Relaxed structures from a DFT study of the fcc Ir(111) / 3.5 N atoms per nm² / fcc Ir(111) junction

They can include metastable forms and reference structures, such as a clean host or a free molecule. Learned potentials proposed many of the starting structures, and made any amorphous part.

The stack (Ir90N2), relaxed in r2SCAN under constraints:
92
Lattice="8.1564 0 0 -4.0782 7.0637 0 0 0 34" pbc="T T F"
Ir 0 1.57 6.5
Ir 2.719 1.57 6.5
Ir 5.438 1.57 6.5
Ir -1.359 3.924 6.5
Ir 1.359 3.924 6.5
Ir 4.078 3.924 6.5
Ir -2.719 6.279 6.5
Ir 0 6.279 6.5
Ir 2.719 6.279 6.5
Ir 1.359 0.785 8.72
Ir 4.078 0.785 8.72
Ir 6.797 0.785 8.72
Ir 0 3.139 8.72
Ir 2.719 3.139 8.72
Ir 5.438 3.139 8.72
Ir -1.359 5.494 8.72
Ir 1.359 5.494 8.72
Ir 4.078 5.494 8.72
Ir 2.716 0.004 10.919
Ir 5.444 0.003 10.923
Ir 8.149 0.005 10.914
Ir 6.798 2.346 10.914
Ir 1.36 2.355 10.892
Ir 4.072 2.357 10.929
Ir 0.002 4.704 10.919
Ir 2.718 4.702 10.929
Ir 5.434 4.707 10.922
Ir 0.01 1.575 13.136
Ir 2.698 1.578 13.134
Ir -1.364 3.885 13.133
Ir 1.356 3.902 13.134
Ir -2.755 6.294 13.133
Ir 0.019 6.29 13.122
Ir 5.434 1.571 13.157
Ir 4.081 3.925 13.191
Ir 2.719 6.274 13.157
Ir -1.366 5.489 15.157
Ir 1.359 0.777 15.444
Ir 3.924 0.877 15.35
Ir 6.94 0.867 15.369
Ir -0.007 3.142 15.445
Ir 5.441 3.144 15.447
Ir 1.363 5.313 15.35
Ir 4.085 5.494 15.447
Ir 2.74 3.151 15.451
N 1.336 7.049 16.128
N -1.317 5.517 17.057
Ir 0.012 0.008 17.738
Ir -1.345 2.358 17.738
Ir 1.357 2.351 17.734
Ir 4.103 2.36 17.741
Ir 2.738 4.725 17.741
Ir 2.734 0.189 17.835
Ir 0.173 4.625 17.835
Ir 5.313 4.635 17.817
Ir 5.463 0.013 18.028
Ir 0.016 1.577 19.995
Ir -1.337 3.931 20.028
Ir 4.086 3.927 20.049
Ir -2.7 6.291 20.028
Ir 2.741 1.601 20.051
Ir 5.461 1.617 20.053
Ir 1.399 3.924 20.051
Ir -0.001 6.276 20.064
Ir 2.773 6.272 20.053
Ir 1.378 0.8 22.257
Ir 4.095 0.798 22.267
Ir 6.819 0.795 22.263
Ir 0.025 3.144 22.257
Ir 2.737 3.147 22.294
Ir 5.455 3.156 22.271
Ir -1.347 5.498 22.262
Ir 1.381 5.498 22.267
Ir 4.104 5.497 22.271
Ir 0.019 0.008 24.466
Ir 2.738 0.008 24.466
Ir 5.456 0.008 24.466
Ir -1.341 2.362 24.466
Ir 1.378 2.362 24.466
Ir 4.097 2.362 24.466
Ir -2.7 4.717 24.466
Ir 0.019 4.717 24.466
Ir 2.738 4.717 24.466
Ir 0.019 1.577 26.685
Ir 2.738 1.577 26.685
Ir 5.456 1.577 26.685
Ir -1.341 3.932 26.685
Ir 1.378 3.932 26.685
Ir 4.097 3.932 26.685
Ir -2.7 6.286 26.685
Ir 0.019 6.286 26.685
Ir 2.738 6.286 26.685

The stack (Ir90N2), relaxed in r2SCAN under constraints:
92
Lattice="8.1564 0 0 -4.0782 7.0637 0 0 0 34" pbc="T T F"
Ir 0 1.57 6.5
Ir 2.719 1.57 6.5
Ir 5.438 1.57 6.5
Ir -1.359 3.924 6.5
Ir 1.359 3.924 6.5
Ir 4.078 3.924 6.5
Ir -2.719 6.279 6.5
Ir 0 6.279 6.5
Ir 2.719 6.279 6.5
Ir 1.359 0.785 8.72
Ir 4.078 0.785 8.72
Ir 6.797 0.785 8.72
Ir 0 3.139 8.72
Ir 2.719 3.139 8.72
Ir 5.438 3.139 8.72
Ir -1.359 5.494 8.72
Ir 1.359 5.494 8.72
Ir 4.078 5.494 8.72
Ir 2.718 -0.001 10.92
Ir 5.446 0.005 10.916
Ir 8.146 0.003 10.917
Ir 6.794 2.344 10.917
Ir 1.363 2.357 10.937
Ir 4.078 2.358 10.93
Ir -0.001 4.709 10.92
Ir 2.722 4.707 10.93
Ir 5.433 4.707 10.881
Ir -1.379 3.904 13.094
Ir 4.093 3.933 13.15
Ir -2.746 6.272 13.094
Ir 0.035 6.299 13.132
Ir -0.005 1.567 13.155
Ir 2.722 1.565 13.168
Ir 5.436 1.566 13.18
Ir 1.357 3.929 13.168
Ir 2.715 6.279 13.18
Ir -1.367 5.49 15.146
Ir 1.344 0.62 15.349
Ir -0.15 3.209 15.349
Ir 4.077 0.776 15.444
Ir 2.864 3.223 15.364
Ir 1.351 5.498 15.444
Ir 6.777 0.773 15.465
Ir 5.434 3.114 15.453
Ir 4.054 5.504 15.453
N 1.357 2.353 16.146
N -1.359 5.495 17.05
Ir 5.456 0.011 17.731
Ir 4.1 2.344 17.742
Ir 2.72 4.734 17.742
Ir -0.001 0.008 17.752
Ir 2.732 0.164 17.846
Ir -1.353 2.35 17.752
Ir 0.148 4.639 17.846
Ir 5.291 4.625 17.831
Ir 1.365 2.358 18.049
Ir 5.44 1.569 20.016
Ir -1.359 3.919 20.027
Ir 4.062 3.915 20.045
Ir -2.724 6.283 20.027
Ir 0.003 6.281 20.04
Ir 2.719 6.282 20.016
Ir -0.037 1.549 20.064
Ir 2.744 1.576 20.102
Ir 1.377 3.944 20.102
Ir 1.358 0.785 22.276
Ir 4.087 0.781 22.278
Ir 6.787 0.779 22.279
Ir -0.001 3.139 22.276
Ir 2.721 3.141 22.315
Ir 5.433 3.141 22.265
Ir -1.365 5.491 22.259
Ir 1.36 5.504 22.278
Ir 4.077 5.49 22.265
Ir 1.357 2.354 24.475
Ir 4.076 2.354 24.475
Ir 6.795 2.354 24.475
Ir -0.002 4.708 24.475
Ir 2.717 4.708 24.475
Ir 5.435 4.708 24.475
Ir -1.362 7.063 24.475
Ir 1.357 7.063 24.475
Ir 4.076 7.063 24.475
Ir -0.002 1.569 26.695
Ir 2.717 1.569 26.695
Ir 5.435 1.569 26.695
Ir -1.362 3.923 26.695
Ir 1.357 3.923 26.695
Ir 4.076 3.923 26.695
Ir -2.721 6.278 26.695
Ir -0.002 6.278 26.695
Ir 2.717 6.278 26.695

The stack (Ir90N2), relaxed in r2SCAN under constraints:
92
Lattice="8.1564 0 0 -4.0782 7.0637 0 0 0 34" pbc="T T F"
Ir 0 1.57 6.5
Ir 2.719 1.57 6.5
Ir 5.438 1.57 6.5
Ir -1.359 3.924 6.5
Ir 1.359 3.924 6.5
Ir 4.078 3.924 6.5
Ir -2.719 6.279 6.5
Ir 0 6.279 6.5
Ir 2.719 6.279 6.5
Ir 1.359 0.785 8.72
Ir 4.078 0.785 8.72
Ir 6.797 0.785 8.72
Ir 0 3.139 8.72
Ir 2.719 3.139 8.72
Ir 5.438 3.139 8.72
Ir -1.359 5.494 8.72
Ir 1.359 5.494 8.72
Ir 4.078 5.494 8.72
Ir 5.437 0 10.932
Ir -1.361 2.356 10.923
Ir 1.358 2.354 10.898
Ir 4.078 2.356 10.924
Ir -2.719 4.709 10.896
Ir -0.003 4.708 10.924
Ir 2.72 4.708 10.924
Ir -4.077 7.061 10.923
Ir -1.362 7.061 10.924
Ir 0.011 1.575 13.129
Ir 2.706 1.576 13.127
Ir -1.38 3.934 13.14
Ir 1.359 3.91 13.127
Ir 4.096 3.934 13.139
Ir -2.72 6.256 13.139
Ir 5.436 1.571 13.167
Ir -0.003 6.277 13.167
Ir 2.719 6.277 13.167
Ir 1.359 0.597 15.354
Ir 3.925 0.871 15.358
Ir 6.95 0.872 15.36
Ir -0.162 3.231 15.354
Ir 2.879 3.231 15.356
Ir 1.358 5.317 15.358
Ir 5.437 3.145 15.459
Ir -1.363 5.491 15.463
Ir 4.083 5.489 15.459
N 1.358 2.353 16.105
N 1.359 7.063 16.115
Ir -1.361 2.355 17.741
Ir 4.081 2.354 17.742
Ir -0.002 4.706 17.741
Ir 2.722 4.708 17.742
Ir 5.438 4.707 17.739
Ir -1.361 7.06 17.741
Ir 4.08 7.059 17.741
Ir 1.36 2.352 18.01
Ir 1.36 7.062 18.016
Ir 2.751 1.549 20.037
Ir -0.028 1.55 20.038
Ir -1.355 3.921 19.998
Ir 4.078 3.921 19.999
Ir 1.361 3.957 20.037
Ir -2.717 6.279 19.998
Ir 5.439 1.601 20.052
Ir -0.027 6.26 20.052
Ir 2.75 6.259 20.052
Ir 1.361 0.781 22.253
Ir 4.085 0.779 22.265
Ir 6.793 0.778 22.267
Ir 0.002 3.136 22.253
Ir 2.72 3.136 22.253
Ir 5.44 3.148 22.258
Ir -1.37 5.483 22.259
Ir 1.361 5.496 22.265
Ir 4.091 5.485 22.258
Ir 1.361 2.35 24.459
Ir 4.08 2.35 24.459
Ir 6.799 2.35 24.459
Ir 0.002 4.704 24.459
Ir 2.72 4.704 24.459
Ir 5.439 4.704 24.459
Ir -1.358 7.059 24.459
Ir 1.361 7.059 24.459
Ir 4.08 7.059 24.459
Ir 0.002 1.565 26.678
Ir 2.72 1.565 26.678
Ir 5.439 1.565 26.678
Ir -1.358 3.92 26.678
Ir 1.361 3.92 26.678
Ir 4.08 3.92 26.678
Ir -2.717 6.274 26.678
Ir 0.002 6.274 26.678
Ir 2.72 6.274 26.678

The stack (Ir90N2), relaxed in r2SCAN under constraints:
92
Lattice="8.1564 0 0 -4.0782 7.0637 0 0 0 34" pbc="T T F"
Ir 0 1.57 6.5
Ir 2.719 1.57 6.5
Ir 5.438 1.57 6.5
Ir -1.359 3.924 6.5
Ir 1.359 3.924 6.5
Ir 4.078 3.924 6.5
Ir -2.719 6.279 6.5
Ir 0 6.279 6.5
Ir 2.719 6.279 6.5
Ir 1.359 0.785 8.72
Ir 4.078 0.785 8.72
Ir 6.797 0.785 8.72
Ir 0 3.139 8.72
Ir 2.719 3.139 8.72
Ir 5.438 3.139 8.72
Ir -1.359 5.494 8.72
Ir 1.359 5.494 8.72
Ir 4.078 5.494 8.72
Ir 0.011 0.007 10.919
Ir 2.707 0.005 10.92
Ir 1.357 2.342 10.92
Ir 4.078 2.354 10.925
Ir 6.796 2.354 10.925
Ir 0.004 4.712 10.911
Ir 2.713 4.712 10.914
Ir 5.436 4.709 10.925
Ir 1.358 7.058 10.914
Ir 5.436 1.534 13.141
Ir -1.332 3.941 13.14
Ir 1.358 3.889 13.127
Ir 4.046 3.942 13.141
Ir -0.031 6.296 13.126
Ir 2.746 6.295 13.126
Ir -0.004 1.57 13.179
Ir 2.719 1.57 13.179
Ir -2.721 6.276 13.179
Ir 5.437 3.14 15.167
Ir 1.358 5.494 15.161
Ir 1.359 0.785 15.439
Ir 4.074 0.784 15.436
Ir 6.799 0.786 15.437
Ir 0.001 3.137 15.436
Ir 2.715 3.138 15.436
Ir -1.362 5.497 15.436
Ir 4.08 5.496 15.437
N 5.438 3.14 17.072
N 1.358 5.494 17.062
Ir 0.003 0.002 17.714
Ir 2.713 0.004 17.718
Ir 1.359 2.348 17.718
Ir 5.438 0.176 17.819
Ir -1.199 2.262 17.823
Ir 3.917 2.262 17.821
Ir -0.154 4.621 17.817
Ir 2.871 4.622 17.819
Ir -2.72 4.896 17.823
Ir 0.02 1.56 20.037
Ir 2.7 1.559 20.038
Ir -1.371 3.918 20.048
Ir 1.36 3.923 20.01
Ir -2.718 6.301 20.037
Ir -0.001 6.281 20.01
Ir 2.721 6.28 20.01
Ir 5.437 1.584 20.05
Ir 4.09 3.918 20.05
Ir 1.359 5.494 22.244
Ir 1.359 0.785 22.281
Ir 4.076 0.786 22.253
Ir 6.8 0.786 22.253
Ir 0.001 3.137 22.254
Ir 2.719 3.137 22.253
Ir 5.438 3.14 22.279
Ir -1.361 5.496 22.254
Ir 4.08 5.496 22.253
Ir 0 -0.001 24.457
Ir 2.719 -0.001 24.457
Ir 5.437 -0.001 24.457
Ir -1.36 2.354 24.457
Ir 1.359 2.354 24.457
Ir 4.078 2.354 24.457
Ir -2.719 4.709 24.457
Ir 0 4.709 24.457
Ir 2.719 4.709 24.457
Ir 0 1.569 26.677
Ir 2.719 1.569 26.677
Ir 5.437 1.569 26.677
Ir -1.36 3.924 26.677
Ir 1.359 3.924 26.677
Ir 4.078 3.924 26.677
Ir -2.719 6.278 26.677
Ir 0 6.278 26.677
Ir 2.719 6.278 26.677

The stack (Ir90N2), relaxed in r2SCAN under constraints:
92
Lattice="8.1564 0 0 -4.0782 7.0637 0 0 0 34" pbc="T T F"
Ir 0 1.57 6.5
Ir 2.719 1.57 6.5
Ir 5.438 1.57 6.5
Ir -1.359 3.924 6.5
Ir 1.359 3.924 6.5
Ir 4.078 3.924 6.5
Ir -2.719 6.279 6.5
Ir 0 6.279 6.5
Ir 2.719 6.279 6.5
Ir 1.359 0.785 8.72
Ir 4.078 0.785 8.72
Ir 6.797 0.785 8.72
Ir 0 3.139 8.72
Ir 2.719 3.139 8.72
Ir 5.438 3.139 8.72
Ir -1.359 5.494 8.72
Ir 1.359 5.494 8.72
Ir 4.078 5.494 8.72
Ir 0.001 0.004 10.911
Ir 2.715 0.003 10.91
Ir 5.436 0.006 10.896
Ir -1.358 2.356 10.909
Ir 1.358 2.354 10.924
Ir 4.074 2.356 10.909
Ir -0.005 4.698 10.899
Ir 2.72 4.698 10.899
Ir 5.435 4.71 10.926
Ir 5.437 1.634 13.12
Ir -0.027 6.243 13.083
Ir 2.745 6.244 13.081
Ir -0.011 1.57 13.17
Ir 2.73 1.568 13.17
Ir -1.354 3.924 13.189
Ir 4.072 3.922 13.189
Ir 1.358 3.956 13.158
Ir -2.72 6.28 13.163
Ir 1.358 7.049 15.129
Ir 1.359 2.514 15.373
Ir -1.225 6.966 15.362
Ir 3.942 6.967 15.362
Ir 4.085 2.345 15.461
Ir 6.787 2.347 15.462
Ir -0.018 4.688 15.483
Ir 2.734 4.69 15.479
Ir 5.436 4.681 15.49
N 1.359 0.778 16.161
N 1.357 7.061 17.03
Ir -0.018 3.147 17.75
Ir 2.736 3.148 17.746
Ir 5.436 3.151 17.733
Ir 3.943 0.869 17.844
Ir 6.929 0.868 17.843
Ir 1.358 5.327 17.835
Ir -1.368 5.49 17.758
Ir 4.085 5.49 17.759
Ir 1.358 0.783 18.062
Ir 5.435 1.564 20.045
Ir -1.364 3.916 20.021
Ir 1.358 3.898 20.049
Ir 4.079 3.916 20.021
Ir -0.006 6.27 20.035
Ir 2.721 6.269 20.035
Ir -0.013 1.587 20.106
Ir 2.726 1.587 20.107
Ir -2.72 6.227 20.073
Ir 1.359 2.351 22.319
Ir 4.087 2.354 22.284
Ir 6.788 2.352 22.283
Ir 0.003 4.7 22.27
Ir 2.715 4.698 22.27
Ir 5.437 4.693 22.283
Ir -1.36 7.055 22.282
Ir 1.358 7.053 22.266
Ir 4.077 7.056 22.282
Ir 1.359 0.778 24.481
Ir 4.078 0.778 24.481
Ir 6.797 0.778 24.481
Ir 0 3.132 24.481
Ir 2.719 3.132 24.481
Ir 5.438 3.132 24.481
Ir -1.359 5.487 24.481
Ir 1.359 5.487 24.481
Ir 4.078 5.487 24.481
Ir 0 1.562 26.701
Ir 2.719 1.562 26.701
Ir 5.438 1.562 26.701
Ir -1.359 3.917 26.701
Ir 1.359 3.917 26.701
Ir 4.078 3.917 26.701
Ir -2.719 6.272 26.701
Ir 0 6.272 26.701
Ir 2.719 6.272 26.701

The stack (Ir90N2), relaxed in r2SCAN under constraints:
92
Lattice="8.1564 0 0 -4.0782 7.0637 0 0 0 34" pbc="T T F"
Ir 0 1.57 6.5
Ir 2.719 1.57 6.5
Ir 5.438 1.57 6.5
Ir -1.359 3.924 6.5
Ir 1.359 3.924 6.5
Ir 4.078 3.924 6.5
Ir -2.719 6.279 6.5
Ir 0 6.279 6.5
Ir 2.719 6.279 6.5
Ir 1.359 0.785 8.72
Ir 4.078 0.785 8.72
Ir 6.797 0.785 8.72
Ir 0 3.139 8.72
Ir 2.719 3.139 8.72
Ir 5.438 3.139 8.72
Ir -1.359 5.494 8.72
Ir 1.359 5.494 8.72
Ir 4.078 5.494 8.72
Ir -1.359 2.354 10.919
Ir 1.359 2.351 10.935
Ir 4.077 2.354 10.919
Ir -2.719 4.713 10.882
Ir 0.009 4.716 10.918
Ir 2.71 4.714 10.918
Ir -4.075 7.062 10.931
Ir -1.363 7.06 10.931
Ir 1.359 7.055 10.918
Ir 5.436 1.525 13.128
Ir -1.352 3.948 13.094
Ir 4.066 3.948 13.095
Ir -0.006 1.568 13.166
Ir 2.721 1.567 13.166
Ir 1.358 3.926 13.156
Ir -2.719 6.259 13.152
Ir 0.001 6.278 13.18
Ir 2.715 6.278 13.18
Ir 5.437 3.145 15.139
Ir 1.358 0.625 15.367
Ir 4.086 0.788 15.441
Ir 6.789 0.788 15.443
Ir -0.134 3.231 15.357
Ir 2.852 3.23 15.358
Ir -1.342 5.51 15.455
Ir 1.359 5.513 15.468
Ir 4.061 5.508 15.451
N 1.358 2.359 16.171
N 5.438 3.139 17.04
Ir 0.008 4.706 17.74
Ir 2.71 4.708 17.739
Ir 1.359 7.042 17.711
Ir 4.061 7.049 17.718
Ir -1.343 7.051 17.722
Ir -1.224 2.263 17.84
Ir 3.943 2.264 17.839
Ir -2.718 4.875 17.828
Ir 1.359 2.347 18.072
Ir 5.439 1.577 20.038
Ir -1.347 3.929 20.031
Ir 4.069 3.931 20.031
Ir -2.718 6.317 20.043
Ir -0.005 6.283 20.012
Ir 2.726 6.285 20.013
Ir -0.025 1.54 20.118
Ir 2.747 1.541 20.12
Ir 1.361 3.994 20.081
Ir 5.438 0.007 22.274
Ir -1.361 2.364 22.291
Ir 1.36 2.367 22.305
Ir 4.082 2.365 22.29
Ir -2.718 4.715 22.277
Ir -0.002 4.717 22.292
Ir 2.723 4.717 22.291
Ir -1.356 7.059 22.302
Ir 4.076 7.059 22.302
Ir 1.362 0.791 24.481
Ir 4.081 0.791 24.481
Ir 6.799 0.791 24.481
Ir 0.002 3.146 24.481
Ir 2.721 3.146 24.481
Ir 5.44 3.146 24.481
Ir -1.357 5.5 24.481
Ir 1.362 5.5 24.481
Ir 4.081 5.5 24.481
Ir 0.002 1.576 26.701
Ir 2.721 1.576 26.701
Ir 5.44 1.576 26.701
Ir -1.357 3.931 26.701
Ir 1.362 3.931 26.701
Ir 4.081 3.931 26.701
Ir -2.717 6.285 26.701
Ir 0.002 6.285 26.701
Ir 2.721 6.285 26.701

The stack (Ir90N2), relaxed in r2SCAN under constraints:
92
Lattice="8.1564 0 0 -4.0782 7.0637 0 0 0 34" pbc="T T F"
Ir 0 1.57 6.5
Ir 2.719 1.57 6.5
Ir 5.438 1.57 6.5
Ir -1.359 3.924 6.5
Ir 1.359 3.924 6.5
Ir 4.078 3.924 6.5
Ir -2.719 6.279 6.5
Ir 0 6.279 6.5
Ir 2.719 6.279 6.5
Ir 1.359 0.785 8.72
Ir 4.078 0.785 8.72
Ir 6.797 0.785 8.72
Ir 0 3.139 8.72
Ir 2.719 3.139 8.72
Ir 5.438 3.139 8.72
Ir -1.359 5.494 8.72
Ir 1.359 5.494 8.72
Ir 4.078 5.494 8.72
Ir 2.715 0.003 10.93
Ir -1.362 2.357 10.928
Ir 1.362 2.359 10.889
Ir 4.069 2.359 10.925
Ir -0.004 4.71 10.927
Ir 2.714 4.704 10.889
Ir 5.432 4.71 10.93
Ir -4.075 7.062 10.918
Ir 1.354 7.062 10.928
Ir 0.017 1.577 13.09
Ir 1.369 3.916 13.117
Ir 2.72 6.257 13.089
Ir 2.7 1.576 13.15
Ir 5.44 1.567 13.159
Ir -1.366 3.929 13.17
Ir 4.063 3.936 13.15
Ir -2.713 6.275 13.189
Ir -0.009 6.279 13.171
Ir 6.978 0.677 15.263
Ir 3.923 0.891 15.375
Ir 0.116 3.185 15.358
Ir 5.266 3.217 15.375
Ir 1.377 5.367 15.358
Ir 1.387 0.748 15.469
Ir 2.69 3.154 15.462
Ir -1.351 5.488 15.466
Ir 4.125 5.486 15.47
N 5.413 0.039 16.182
N 6.749 2.354 16.181
Ir 8.129 0.014 17.743
Ir 2.697 0.004 17.753
Ir 1.34 2.364 17.767
Ir 4.046 2.371 17.771
Ir -0.011 4.714 17.756
Ir 2.699 4.718 17.766
Ir 5.422 4.723 17.754
Ir 5.418 0.019 18.071
Ir 6.771 2.361 18.071
Ir 2.704 1.576 20.023
Ir 1.344 3.933 20.008
Ir 4.064 3.932 20.024
Ir -2.734 6.287 20.035
Ir 0.022 1.557 20.073
Ir 5.39 1.596 20.131
Ir -1.376 3.97 20.085
Ir -0.048 6.268 20.085
Ir 2.739 6.265 20.075
Ir 1.353 0.791 22.289
Ir 4.051 0.784 22.3
Ir 6.785 0.79 22.292
Ir -0.007 3.146 22.283
Ir 2.702 3.146 22.274
Ir 5.422 3.16 22.299
Ir -1.383 5.505 22.309
Ir 1.349 5.495 22.281
Ir 4.067 5.494 22.289
Ir 2.704 0.005 24.489
Ir 5.422 0.005 24.489
Ir 8.141 0.005 24.489
Ir 1.344 2.36 24.489
Ir 4.063 2.36 24.489
Ir 6.782 2.36 24.489
Ir -0.015 4.714 24.489
Ir 2.704 4.714 24.489
Ir 5.422 4.714 24.489
Ir -0.015 1.575 26.709
Ir 2.704 1.575 26.709
Ir 5.422 1.575 26.709
Ir -1.375 3.929 26.709
Ir 1.344 3.929 26.709
Ir 4.063 3.929 26.709
Ir -2.734 6.284 26.709
Ir -0.015 6.284 26.709
Ir 2.704 6.284 26.709

The stack (Ir90N2), relaxed in r2SCAN under constraints:
92
Lattice="8.1564 0 0 -4.0782 7.0637 0 0 0 34" pbc="T T F"
Ir 0 1.57 6.5
Ir 2.719 1.57 6.5
Ir 5.438 1.57 6.5
Ir -1.359 3.924 6.5
Ir 1.359 3.924 6.5
Ir 4.078 3.924 6.5
Ir -2.719 6.279 6.5
Ir 0 6.279 6.5
Ir 2.719 6.279 6.5
Ir 1.359 0.785 8.72
Ir 4.078 0.785 8.72
Ir 6.797 0.785 8.72
Ir 0 3.139 8.72
Ir 2.719 3.139 8.72
Ir 5.438 3.139 8.72
Ir -1.359 5.494 8.72
Ir 1.359 5.494 8.72
Ir 4.078 5.494 8.72
Ir 0.01 0.007 10.917
Ir 2.709 0.004 10.908
Ir 5.436 0.004 10.921
Ir 1.356 2.34 10.917
Ir -1.36 2.354 10.939
Ir 4.082 2.351 10.93
Ir -2.714 4.706 10.93
Ir -0.007 4.706 10.921
Ir 2.717 4.709 10.922
Ir 2.723 1.555 13.138
Ir 1.351 3.901 13.098
Ir 4.077 3.924 13.128
Ir -2.705 6.281 13.138
Ir -0.034 6.296 13.113
Ir 2.733 6.296 13.098
Ir 5.433 1.55 13.167
Ir 0 1.566 13.174
Ir -1.348 3.936 13.167
Ir 1.347 5.501 15.154
Ir 2.584 3.06 15.328
Ir 4.08 5.649 15.33
Ir 5.553 3.07 15.359
Ir 1.375 0.775 15.501
Ir 4.078 0.773 15.485
Ir 6.786 0.785 15.489
Ir -0.007 3.149 15.485
Ir -1.352 5.499 15.486
N 4.046 3.941 16.186
N 1.396 5.469 17.065
Ir 0.007 1.562 17.796
Ir 2.742 1.561 17.807
Ir 5.448 1.564 17.789
Ir -1.351 3.913 17.79
Ir -2.703 6.26 17.808
Ir 1.369 3.742 17.872
Ir -0.122 6.345 17.857
Ir 2.879 6.355 17.873
Ir 4.099 3.909 18.077
Ir -1.347 2.344 20.029
Ir 1.381 2.32 20.09
Ir 4.104 2.303 20.1
Ir -2.665 4.708 20.099
Ir 0.019 4.692 20.07
Ir 2.714 4.709 20.111
Ir -4.042 7.056 20.093
Ir -1.354 7.057 20.093
Ir 1.381 7.051 20.071
Ir 1.379 0.772 22.339
Ir 4.096 0.763 22.314
Ir 6.824 0.775 22.302
Ir 0.019 3.119 22.302
Ir 2.736 3.121 22.311
Ir 5.461 3.124 22.31
Ir -1.332 5.486 22.315
Ir 1.373 5.483 22.304
Ir 4.1 5.485 22.311
Ir 0.021 1.556 24.51
Ir 2.74 1.556 24.51
Ir 5.459 1.556 24.51
Ir -1.338 3.911 24.51
Ir 1.381 3.911 24.51
Ir 4.099 3.911 24.51
Ir -2.698 6.265 24.51
Ir 0.021 6.265 24.51
Ir 2.74 6.265 24.51
Ir -1.338 2.341 26.73
Ir 1.381 2.341 26.73
Ir 4.099 2.341 26.73
Ir -2.698 4.695 26.73
Ir 0.021 4.695 26.73
Ir 2.74 4.695 26.73
Ir -4.057 7.05 26.73
Ir -1.338 7.05 26.73
Ir 1.381 7.05 26.73

The stack (Ir90N2), relaxed in r2SCAN under constraints:
92
Lattice="8.1564 0 0 -4.0782 7.0637 0 0 0 34" pbc="T T F"
Ir 0 1.57 6.5
Ir 2.719 1.57 6.5
Ir 5.438 1.57 6.5
Ir -1.359 3.924 6.5
Ir 1.359 3.924 6.5
Ir 4.078 3.924 6.5
Ir -2.719 6.279 6.5
Ir 0 6.279 6.5
Ir 2.719 6.279 6.5
Ir 1.359 0.785 8.72
Ir 4.078 0.785 8.72
Ir 6.797 0.785 8.72
Ir 0 3.139 8.72
Ir 2.719 3.139 8.72
Ir 5.438 3.139 8.72
Ir -1.359 5.494 8.72
Ir 1.359 5.494 8.72
Ir 4.078 5.494 8.72
Ir 2.72 0.002 10.926
Ir 5.427 0.005 10.93
Ir 1.362 2.352 10.921
Ir 4.076 2.352 10.926
Ir 6.792 2.354 10.929
Ir -0.004 4.711 10.931
Ir 2.727 4.71 10.91
Ir 5.43 4.712 10.919
Ir 4.081 7.055 10.909
Ir 0.007 1.533 13.103
Ir -1.392 3.94 13.13
Ir 1.393 3.933 13.103
Ir 4.072 3.911 13.139
Ir -2.713 6.29 13.138
Ir 2.72 6.277 13.108
Ir 2.712 1.572 13.177
Ir 5.42 1.574 13.161
Ir -0.014 6.288 13.16
Ir 0.024 3.124 15.158
Ir 6.796 0.915 15.34
Ir 1.247 5.43 15.34
Ir 4.219 5.411 15.346
Ir 1.381 0.787 15.475
Ir 4.07 0.789 15.484
Ir 2.726 3.117 15.475
Ir 5.429 3.121 15.49
Ir -1.349 5.508 15.491
N 2.739 6.267 16.199
N 0.013 3.131 17.068
Ir 2.751 1.551 17.768
Ir 5.45 1.553 17.796
Ir 4.095 3.903 17.799
Ir -2.69 6.275 17.796
Ir 0.02 6.277 17.796
Ir 0.027 1.401 17.881
Ir -1.487 3.997 17.87
Ir 1.517 3.984 17.88
Ir 2.74 6.266 18.094
Ir 4.087 2.344 20.048
Ir -1.347 7.06 20.048
Ir 5.409 0.016 20.102
Ir 1.374 2.346 20.073
Ir 6.802 2.344 20.057
Ir 0.011 4.71 20.056
Ir 2.743 4.68 20.142
Ir 5.429 4.714 20.079
Ir -4.042 7.055 20.143
Ir 1.381 0.784 22.314
Ir 4.082 0.783 22.314
Ir 6.808 0.782 22.312
Ir 0.008 3.136 22.295
Ir 2.731 3.124 22.315
Ir 5.451 3.139 22.301
Ir -1.352 5.486 22.301
Ir 1.369 5.487 22.313
Ir 4.092 5.487 22.35
Ir 0.012 1.564 24.511
Ir 2.731 1.564 24.511
Ir 5.45 1.564 24.511
Ir -1.347 3.919 24.511
Ir 1.372 3.919 24.511
Ir 4.09 3.919 24.511
Ir -2.707 6.273 24.511
Ir 0.012 6.273 24.511
Ir 2.731 6.273 24.511
Ir -1.347 2.349 26.731
Ir 1.372 2.349 26.731
Ir 4.09 2.349 26.731
Ir -2.707 4.704 26.731
Ir 0.012 4.704 26.731
Ir 2.731 4.704 26.731
Ir -4.066 7.058 26.731
Ir -1.347 7.058 26.731
Ir 1.372 7.058 26.731
